Relaxed structures from a DFT study of a free-standing 0.95 nm diameter [110] nanowire of Al3Sc (Pm-3m); 24 atoms per repeat

They can include metastable forms, forms that only their symmetry keeps from distorting, and reference structures, such as a clean host or a free molecule. Many lattices were held, and may come from another functional.

A wire (18 Al and 6 Sc atoms), relaxed in PBEsol:
24
Lattice="5.7793 0 0 0 19.8 0 0 -9.9 17.1473" pbc="T F F"
Al 1.563 3.589 5.244
Al 4.217 3.589 5.244
Al 1.563 6.311 5.244
Al 4.217 6.311 5.244
Al 0 2.031 7.183
Sc 2.89 2.115 7.223
Sc 0 4.95 7.229
Sc 2.89 7.785 7.223
Al 0 7.869 7.183
Al 2.89 4.95 7.324
Al 1.434 0.786 9.207
Al 4.345 0.786 9.207
Al 1.434 9.114 9.207
Al 4.345 9.114 9.207
Al 1.404 3.529 9.281
Al 4.375 3.529 9.281
Al 1.404 6.371 9.281
Al 4.375 6.371 9.281
Al 0 1.881 11.159
Al 2.89 4.95 11.234
Al 0 8.019 11.159
Sc 2.89 2.158 11.284
Sc 2.89 7.742 11.284
Sc 0 4.95 11.356

A wire (18 Al and 6 Sc atoms), relaxed in r2SCAN:
24
Lattice="5.7793 0 0 0 19.8 0 0 -9.9 17.1473" pbc="T F F"
Al 1.571 3.595 5.235
Al 4.208 3.595 5.235
Al 1.571 6.305 5.235
Al 4.208 6.305 5.235
Al 0 2.025 7.197
Sc 2.89 2.103 7.215
Sc 0 4.95 7.232
Sc 2.89 7.797 7.214
Al 0 7.874 7.197
Al 2.89 4.95 7.331
Al 1.43 0.766 9.197
Al 4.349 0.766 9.197
Al 1.43 9.134 9.198
Al 4.349 9.134 9.198
Al 1.397 3.514 9.29
Al 4.382 3.514 9.29
Al 1.397 6.386 9.29
Al 4.382 6.386 9.29
Al 0 1.827 11.148
Al 0 8.073 11.148
Al 2.89 4.95 11.214
Sc 2.89 2.146 11.302
Sc 2.89 7.754 11.302
Sc 0 4.95 11.374
